Relaxed structures: AgSiP

In AgSiP, every P atom was replaced by As or Sb. Each began in the structure of AgSiP, and the atoms and the lattice relaxed within its symmetry.

AgSiP (R3m), relaxed in r2SCAN (VASP):
{"group": "R3m", "cell": {"a": 3.477, "c": 17.708}, "sites": [["Ag", "3a", 0, 0, 0.0001], ["P", "3a", 0, 0, 0.8627], ["Si", "3a", 0, 0, 0.1366]]}

AgSiP (R3m), relaxed in vdW-DF3-opt2 (Quantum ESPRESSO):
{"group": "R3m", "cell": {"a": 3.471, "c": 17.783}, "sites": [["Ag", "3a", 0, 0, 0], ["P", "3a", 0, 0, 0.1367], ["Si", "3a", 0, 0, 0.8639]]}

AgSiP (R3m), relaxed in r2SCAN+D4 (VASP):
{"group": "R3m", "cell": {"a": 3.457, "c": 17.666}, "sites": [["Ag", "3a", 0, 0, 0], ["P", "3a", 0, 0, 0.1372], ["Si", "3a", 0, 0, 0.8635]]}

AgSiAs (R3m), relaxed in PBEsol (Quantum ESPRESSO):
{"group": "R3m", "cell": {"a": 3.598, "c": 18.101}, "sites": [["Ag", "3a", 0, 0, 0.998], ["As", "3a", 0, 0, 0.1365], ["Si", "3a", 0, 0, 0.8661]]}

AgSiAs (R3m), relaxed in vdW-DF3-opt2 (Quantum ESPRESSO):
{"group": "R3m", "cell": {"a": 3.632, "c": 18.271}, "sites": [["Ag", "3a", 0, 0, 0.0022], ["As", "3a", 0, 0, 0.8632], ["Si", "3a", 0, 0, 0.134]]}

AgSiAs (R3m), relaxed in r2SCAN+D4 (VASP):
{"group": "R3m", "cell": {"a": 3.607, "c": 18.123}, "sites": [["Ag", "3a", 0, 0, 0.0021], ["As", "3a", 0, 0, 0.8629], ["Si", "3a", 0, 0, 0.1344]]}

AgSiSb (R3m), relaxed in PBEsol (Quantum ESPRESSO):
{"group": "R3m", "cell": {"a": 3.911, "c": 18.842}, "sites": [["Ag", "3a", 0, 0, 0.9955], ["Sb", "3a", 0, 0, 0.1364], ["Si", "3a", 0, 0, 0.8687]]}

AgSiSb (R3m), relaxed in vdW-DF3-opt2 (Quantum ESPRESSO):
{"group": "R3m", "cell": {"a": 3.94, "c": 19.023}, "sites": [["Ag", "3a", 0, 0, 0.0046], ["Sb", "3a", 0, 0, 0.8634], ["Si", "3a", 0, 0, 0.1314]]}

AgSiSb (R3m), relaxed in r2SCAN+D4 (VASP):
{"group": "R3m", "cell": {"a": 3.927, "c": 18.912}, "sites": [["Ag", "3a", 0, 0, 0.9954], ["Sb", "3a", 0, 0, 0.1368], ["Si", "3a", 0, 0, 0.8684]]}

AgSiAs (R3m), held on the lattice of AgSiP, relaxed in r2SCAN (VASP):
{"group": "R3m", "cell": {"a": 3.477, "c": 17.708}, "sites": [["Ag", "3a", 0, 0, 0.0018], ["As", "3a", 0, 0, 0.8639], ["Si", "3a", 0, 0, 0.1337]]}

AgSiAs (R3m), held on the lattice of AgSiP, relaxed in PBEsol (Quantum ESPRESSO):
{"group": "R3m", "cell": {"a": 3.441, "c": 17.635}, "sites": [["Ag", "3a", 0, 0, 0.0017], ["As", "3a", 0, 0, 0.8648], ["Si", "3a", 0, 0, 0.1328]]}

AgSiAs (R3m), held on the lattice of AgSiP, relaxed in vdW-DF3-opt2 (Quantum ESPRESSO):
{"group": "R3m", "cell": {"a": 3.471, "c": 17.782}, "sites": [["Ag", "3a", 0, 0, 0.9981], ["As", "3a", 0, 0, 0.1355], ["Si", "3a", 0, 0, 0.867]]}

AgSiAs (R3m), held on the lattice of AgSiP, relaxed in r2SCAN+D4 (VASP):
{"group": "R3m", "cell": {"a": 3.457, "c": 17.665}, "sites": [["Ag", "3a", 0, 0, 0.0017], ["As", "3a", 0, 0, 0.8641], ["Si", "3a", 0, 0, 0.1336]]}
